Relaxed structures from a DFT study of COH adsorbed on Co/Si-terminated CoSi(100)

They can include metastable forms and reference structures, such as a clean host or a free molecule. Learned potentials proposed many of the starting structures, and made any amorphous part.

A slab (CCo48HOSi48), relaxed in rev-vdW-DF2 with the first 48 atoms held:
99
Lattice="12.4992 0 0 -3.1248 9.3744 0 0 0 22.5" pbc="T T F"
Co 0 2.219 6
Co 6.25 2.219 6
Co 3.125 5.344 6
Co 9.374 5.344 6
Co 0 8.469 6
Co 6.25 8.469 6
Si 0.983 0 6.055
Si 7.232 0 6.055
Si 4.107 3.125 6.055
Si 10.357 3.125 6.055
Si 0.983 6.25 6.055
Si 7.232 6.25 6.055
Si 4.687 0.58 6.874
Si 10.937 0.58 6.874
Co 2.468 1.562 6.929
Co 8.718 1.562 6.929
Si 1.562 3.704 6.874
Si 7.812 3.704 6.874
Co -0.657 4.687 6.929
Co 5.593 4.687 6.929
Si -1.562 6.829 6.874
Si 4.687 6.829 6.874
Co 2.468 7.812 6.929
Co 8.718 7.812 6.929
Co 4.687 2.468 8.21
Co 10.937 2.468 8.21
Co 1.562 5.593 8.21
Co 7.812 5.593 8.21
Co -1.562 8.718 8.21
Co 4.687 8.718 8.21
Si 0.58 1.562 8.264
Si 6.829 1.562 8.264
Si 3.704 4.687 8.264
Si 9.954 4.687 8.264
Si 0.58 7.812 8.264
Si 6.829 7.812 8.264
Co 5.344 0 9.139
Co 11.594 0 9.139
Si 3.125 0.983 9.084
Si 9.374 0.983 9.084
Co 2.219 3.125 9.139
Co 8.469 3.125 9.139
Si 0 4.107 9.084
Si 6.25 4.107 9.084
Co -0.906 6.25 9.139
Co 5.344 6.25 9.139
Si 3.125 7.232 9.084
Si 9.374 7.232 9.084
Co 0.017 2.215 10.444
Co 6.262 2.219 10.426
Co 3.13 5.338 10.425
Co 9.387 5.333 10.428
Co 0.017 8.467 10.417
Co 6.254 8.466 10.421
Si 7.235 0.008 10.493
Si 4.107 3.128 10.492
Si 10.364 3.128 10.52
Si 7.23 6.245 10.49
Si 0.984 6.252 10.481
Si -2.131 9.357 10.461
Si 4.7 0.578 11.297
Si 10.93 0.57 11.299
Co 2.495 1.538 11.3
Co 8.748 1.545 11.314
Si 1.549 3.703 11.333
Si 7.82 3.698 11.304
Co -0.648 4.682 11.337
Co 5.606 4.661 11.308
Si -1.578 6.832 11.288
Si 4.687 6.818 11.299
Co 2.482 7.792 11.301
Co 8.725 7.789 11.285
Co 4.728 2.493 12.613
Co 7.853 5.619 12.608
Co 1.62 5.652 12.605
Co -1.517 8.746 12.601
Co 4.726 8.739 12.605
Si 0.631 1.439 12.712
Co 11.021 2.452 12.658
Si 6.868 1.558 12.845
Si 3.723 4.661 12.835
Si 0.617 7.835 12.829
Si 6.845 7.786 12.832
Si 9.986 4.703 12.885
Co 2.223 3.056 13.428
Co 8.467 3.086 13.409
Co 5.326 6.19 13.401
Co -0.974 6.342 13.428
Co 2.23 9.333 13.396
Co 8.409 9.302 13.409
Si 3.239 0.933 13.476
Si 9.442 0.946 13.486
Si 6.349 4.072 13.467
Si 3.221 7.202 13.469
Si 9.418 7.226 13.475
Si 0.035 4.4 13.571
C 0.284 2.675 14.136
O 0.156 2.3 15.46
H 0.441 1.366 15.555

A slab (CCo48HOSi48), relaxed in rev-vdW-DF2 with the first 48 atoms held:
99
Lattice="12.4992 0 0 -3.1248 9.3744 0 0 0 22.5" pbc="T T F"
Co 0 2.219 6
Co 6.25 2.219 6
Co 3.125 5.344 6
Co 9.374 5.344 6
Co 0 8.469 6
Co 6.25 8.469 6
Si 0.983 0 6.055
Si 7.232 0 6.055
Si 4.107 3.125 6.055
Si 10.357 3.125 6.055
Si 0.983 6.25 6.055
Si 7.232 6.25 6.055
Si 4.687 0.58 6.874
Si 10.937 0.58 6.874
Co 2.468 1.562 6.929
Co 8.718 1.562 6.929
Si 1.562 3.704 6.874
Si 7.812 3.704 6.874
Co -0.657 4.687 6.929
Co 5.593 4.687 6.929
Si -1.562 6.829 6.874
Si 4.687 6.829 6.874
Co 2.468 7.812 6.929
Co 8.718 7.812 6.929
Co 4.687 2.468 8.21
Co 10.937 2.468 8.21
Co 1.562 5.593 8.21
Co 7.812 5.593 8.21
Co -1.562 8.718 8.21
Co 4.687 8.718 8.21
Si 0.58 1.562 8.264
Si 6.829 1.562 8.264
Si 3.704 4.687 8.264
Si 9.954 4.687 8.264
Si 0.58 7.812 8.264
Si 6.829 7.812 8.264
Co 5.344 0 9.139
Co 11.594 0 9.139
Si 3.125 0.983 9.084
Si 9.374 0.983 9.084
Co 2.219 3.125 9.139
Co 8.469 3.125 9.139
Si 0 4.107 9.084
Si 6.25 4.107 9.084
Co -0.906 6.25 9.139
Co 5.344 6.25 9.139
Si 3.125 7.232 9.084
Si 9.374 7.232 9.084
Co 0.012 2.215 10.429
Co 6.26 2.216 10.425
Co 3.137 5.338 10.42
Co 9.385 5.345 10.423
Co 0.015 8.477 10.418
Co 6.264 8.467 10.424
Si 0.986 0.004 10.504
Si 7.228 0.002 10.493
Si 4.11 3.113 10.498
Si 10.356 3.127 10.49
Si 0.984 6.254 10.487
Si 7.233 6.251 10.495
Si 4.69 0.549 11.346
Si 10.939 0.571 11.306
Co 2.481 1.545 11.334
Co 8.731 1.536 11.308
Si 1.559 3.709 11.289
Si 7.816 3.697 11.301
Co -0.648 4.674 11.299
Co 5.61 4.659 11.31
Si -1.559 6.831 11.298
Si 4.692 6.815 11.302
Co 2.487 7.787 11.304
Co 8.742 7.792 11.31
Co 4.707 2.451 12.61
Co 10.972 2.497 12.605
Co 1.615 5.629 12.602
Co 7.858 5.616 12.611
Co 4.738 8.731 12.599
Co -1.493 8.751 12.63
Si 6.865 1.54 12.848
Si 0.585 1.571 12.848
Si 3.744 4.668 12.843
Si 9.984 4.679 12.849
Si 0.63 7.795 12.833
Si 6.863 7.799 12.837
Co 2.171 3.143 13.396
Co 8.46 3.079 13.4
Co -0.913 6.213 13.399
Co 5.351 6.19 13.4
Co 8.459 9.327 13.413
Si 9.464 0.954 13.476
Si 0.072 4.101 13.458
Si 6.339 4.053 13.472
Si 3.241 7.17 13.496
Si 9.475 7.207 13.469
Co 2.29 9.256 13.494
Si 3.042 1.05 13.606
C 4.29 0.343 14.808
O 4.261 0.302 16.129
H 1.969 9.274 16.461

A slab (CCo48HOSi48), relaxed in rev-vdW-DF2 with the first 48 atoms held:
99
Lattice="12.4992 0 0 -3.1248 9.3744 0 0 0 22.5" pbc="T T F"
Co 0 2.219 6
Co 6.25 2.219 6
Co 3.125 5.344 6
Co 9.374 5.344 6
Co 0 8.469 6
Co 6.25 8.469 6
Si 0.983 0 6.055
Si 7.232 0 6.055
Si 4.107 3.125 6.055
Si 10.357 3.125 6.055
Si 0.983 6.25 6.055
Si 7.232 6.25 6.055
Si 4.687 0.58 6.874
Si 10.937 0.58 6.874
Co 2.468 1.562 6.929
Co 8.718 1.562 6.929
Si 1.562 3.704 6.874
Si 7.812 3.704 6.874
Co -0.657 4.687 6.929
Co 5.593 4.687 6.929
Si -1.562 6.829 6.874
Si 4.687 6.829 6.874
Co 2.468 7.812 6.929
Co 8.718 7.812 6.929
Co 4.687 2.468 8.21
Co 10.937 2.468 8.21
Co 1.562 5.593 8.21
Co 7.812 5.593 8.21
Co -1.562 8.718 8.21
Co 4.687 8.718 8.21
Si 0.58 1.562 8.264
Si 6.829 1.562 8.264
Si 3.704 4.687 8.264
Si 9.954 4.687 8.264
Si 0.58 7.812 8.264
Si 6.829 7.812 8.264
Co 5.344 0 9.139
Co 11.594 0 9.139
Si 3.125 0.983 9.084
Si 9.374 0.983 9.084
Co 2.219 3.125 9.139
Co 8.469 3.125 9.139
Si 0 4.107 9.084
Si 6.25 4.107 9.084
Co -0.906 6.25 9.139
Co 5.344 6.25 9.139
Si 3.125 7.232 9.084
Si 9.374 7.232 9.084
Co 0.011 2.218 10.427
Co 6.266 2.213 10.443
Co 3.137 5.334 10.427
Co 9.38 5.337 10.425
Co 0.007 8.467 10.423
Co 6.269 8.466 10.414
Si 0.986 0.008 10.493
Si 4.114 3.128 10.519
Si 10.356 3.127 10.492
Si 0.98 6.246 10.492
Si 7.235 6.252 10.479
Si 4.12 9.355 10.457
Si 4.682 0.57 11.305
Si 10.948 0.579 11.298
Co 2.498 1.546 11.313
Co 8.745 1.538 11.296
Si 1.569 3.7 11.303
Si 7.797 3.702 11.332
Co -0.646 4.661 11.309
Co 5.6 4.682 11.336
Si -1.563 6.818 11.3
Si 4.673 6.829 11.287
Co 2.475 7.794 11.29
Co 8.732 7.792 11.301
Co 10.972 2.493 12.617
Co 1.602 5.62 12.609
Co 7.871 5.655 12.603
Co -1.522 8.739 12.605
Co 4.736 8.74 12.59
Si 6.887 1.43 12.705
Co 4.772 2.45 12.66
Si 0.615 1.56 12.844
Si 9.967 4.657 12.836
Si 0.598 7.788 12.838
Si 6.866 7.835 12.827
Si 3.736 4.704 12.886
Co 2.216 3.088 13.408
Co 8.451 3.057 13.434
Co -0.925 6.189 13.401
Co 5.276 6.34 13.43
Co 2.161 9.307 13.427
Co 8.477 9.334 13.397
Si 3.185 0.95 13.484
Si 9.482 0.934 13.477
Si 0.099 4.072 13.469
Si 3.171 7.226 13.477
Si 9.471 7.203 13.469
Si 6.292 4.4 13.569
C 6.478 2.656 14.113
O 6.359 2.137 15.401
H 5.789 2.726 15.932

A slab (CCo48HOSi48), relaxed in rev-vdW-DF2 with the first 48 atoms held:
99
Lattice="12.4992 0 0 -3.1248 9.3744 0 0 0 22.5" pbc="T T F"
Co 0 2.219 6
Co 6.25 2.219 6
Co 3.125 5.344 6
Co 9.374 5.344 6
Co 0 8.469 6
Co 6.25 8.469 6
Si 0.983 0 6.055
Si 7.232 0 6.055
Si 4.107 3.125 6.055
Si 10.357 3.125 6.055
Si 0.983 6.25 6.055
Si 7.232 6.25 6.055
Si 4.687 0.58 6.874
Si 10.937 0.58 6.874
Co 2.468 1.562 6.929
Co 8.718 1.562 6.929
Si 1.562 3.704 6.874
Si 7.812 3.704 6.874
Co -0.657 4.687 6.929
Co 5.593 4.687 6.929
Si -1.562 6.829 6.874
Si 4.687 6.829 6.874
Co 2.468 7.812 6.929
Co 8.718 7.812 6.929
Co 4.687 2.468 8.21
Co 10.937 2.468 8.21
Co 1.562 5.593 8.21
Co 7.812 5.593 8.21
Co -1.562 8.718 8.21
Co 4.687 8.718 8.21
Si 0.58 1.562 8.264
Si 6.829 1.562 8.264
Si 3.704 4.687 8.264
Si 9.954 4.687 8.264
Si 0.58 7.812 8.264
Si 6.829 7.812 8.264
Co 5.344 0 9.139
Co 11.594 0 9.139
Si 3.125 0.983 9.084
Si 9.374 0.983 9.084
Co 2.219 3.125 9.139
Co 8.469 3.125 9.139
Si 0 4.107 9.084
Si 6.25 4.107 9.084
Co -0.906 6.25 9.139
Co 5.344 6.25 9.139
Si 3.125 7.232 9.084
Si 9.374 7.232 9.084
Co 0.01 2.219 10.416
Co 6.255 2.211 10.424
Co 3.124 5.339 10.441
Co 9.393 5.34 10.431
Co 0.011 8.472 10.433
Co 6.259 8.467 10.42
Si 0.984 0.002 10.496
Si 7.229 0.004 10.492
Si 4.105 3.122 10.493
Si 10.357 3.127 10.495
Si 0.982 6.25 10.5
Si 7.237 6.253 10.486
Si 4.685 0.57 11.315
Si 10.942 0.563 11.297
Co 8.736 1.538 11.31
Co 2.469 1.558 11.33
Si 1.559 3.716 11.288
Si 7.813 3.693 11.3
Co -0.619 4.669 11.321
Co 5.623 4.664 11.29
Si -1.556 6.824 11.305
Si 4.694 6.83 11.297
Co 2.477 7.776 11.333
Co 8.74 7.786 11.306
Co 4.715 2.489 12.617
Co 10.972 2.468 12.609
Co 7.849 5.619 12.601
Co -1.508 8.738 12.622
Co 4.74 8.754 12.601
Si 0.624 1.534 12.839
Si 6.852 1.556 12.835
Si 3.821 4.675 12.807
Si 9.954 4.689 12.831
Co 1.631 5.584 12.763
Si 6.867 7.81 12.838
Si 0.613 7.808 12.863
Co 2.221 3.144 13.438
Co 8.452 3.075 13.402
Co -0.928 6.206 13.418
Co 5.351 6.216 13.401
Co 2.212 9.331 13.42
Co 8.47 9.326 13.399
Si 9.467 0.943 13.48
Si 3.206 0.964 13.515
Si -0.078 4.025 13.487
Si 6.343 4.083 13.484
Si 3.257 7.226 13.492
Si 9.462 7.202 13.477
C 1.753 4.598 14.397
O 1.845 4.97 15.671
H 1.719 5.94 15.759

A slab (CCo48HOSi48), relaxed in rev-vdW-DF2 with the first 48 atoms held:
99
Lattice="12.4992 0 0 -3.1248 9.3744 0 0 0 22.5" pbc="T T F"
Co 0 2.219 6
Co 6.25 2.219 6
Co 3.125 5.344 6
Co 9.374 5.344 6
Co 0 8.469 6
Co 6.25 8.469 6
Si 0.983 0 6.055
Si 7.232 0 6.055
Si 4.107 3.125 6.055
Si 10.357 3.125 6.055
Si 0.983 6.25 6.055
Si 7.232 6.25 6.055
Si 4.687 0.58 6.874
Si 10.937 0.58 6.874
Co 2.468 1.562 6.929
Co 8.718 1.562 6.929
Si 1.562 3.704 6.874
Si 7.812 3.704 6.874
Co -0.657 4.687 6.929
Co 5.593 4.687 6.929
Si -1.562 6.829 6.874
Si 4.687 6.829 6.874
Co 2.468 7.812 6.929
Co 8.718 7.812 6.929
Co 4.687 2.468 8.21
Co 10.937 2.468 8.21
Co 1.562 5.593 8.21
Co 7.812 5.593 8.21
Co -1.562 8.718 8.21
Co 4.687 8.718 8.21
Si 0.58 1.562 8.264
Si 6.829 1.562 8.264
Si 3.704 4.687 8.264
Si 9.954 4.687 8.264
Si 0.58 7.812 8.264
Si 6.829 7.812 8.264
Co 5.344 0 9.139
Co 11.594 0 9.139
Si 3.125 0.983 9.084
Si 9.374 0.983 9.084
Co 2.219 3.125 9.139
Co 8.469 3.125 9.139
Si 0 4.107 9.084
Si 6.25 4.107 9.084
Co -0.906 6.25 9.139
Co 5.344 6.25 9.139
Si 3.125 7.232 9.084
Si 9.374 7.232 9.084
Co 0.015 2.227 10.418
Co 6.264 2.217 10.424
Co 3.135 5.341 10.425
Co 9.386 5.34 10.429
Co 0.012 8.463 10.42
Co 6.26 8.469 10.423
Si 0.983 0.005 10.487
Si 7.233 0.001 10.495
Si 4.104 3.127 10.493
Si 10.361 3.129 10.504
Si 0.985 6.238 10.498
Si 7.231 6.251 10.49
Si 4.692 0.565 11.303
Si 10.941 0.582 11.299
Co 2.487 1.538 11.305
Co 8.742 1.542 11.31
Si 1.565 3.674 11.346
Si 7.814 3.696 11.306
Co -0.643 4.67 11.334
Co 5.607 4.661 11.308
Si -1.565 6.835 11.289
Si 4.691 6.822 11.301
Co 2.485 7.784 11.31
Co 8.726 7.799 11.299
Co 4.738 2.481 12.598
Co 11.006 2.502 12.63
Co 1.582 5.576 12.61
Co 7.847 5.622 12.605
Co 4.733 8.741 12.611
Co -1.51 8.754 12.602
Si 0.63 1.546 12.834
Si 6.863 1.55 12.837
Si 3.74 4.666 12.846
Si 9.959 4.696 12.848
Si 0.619 7.793 12.843
Si 6.859 7.804 12.849
Co 8.458 3.078 13.413
Co 5.335 6.204 13.401
Co -0.954 6.268 13.395
Co 2.226 9.315 13.4
Co 8.461 9.337 13.399
Si 3.241 0.922 13.496
Si 9.474 0.957 13.469
Co 2.291 3.008 13.495
Si 6.339 4.079 13.476
Si 3.214 7.178 13.473
Si 9.447 7.226 13.458
Si -0.084 4.172 13.606
C 1.174 3.486 14.809
O 1.154 3.473 16.131
H 1.991 3.083 16.466
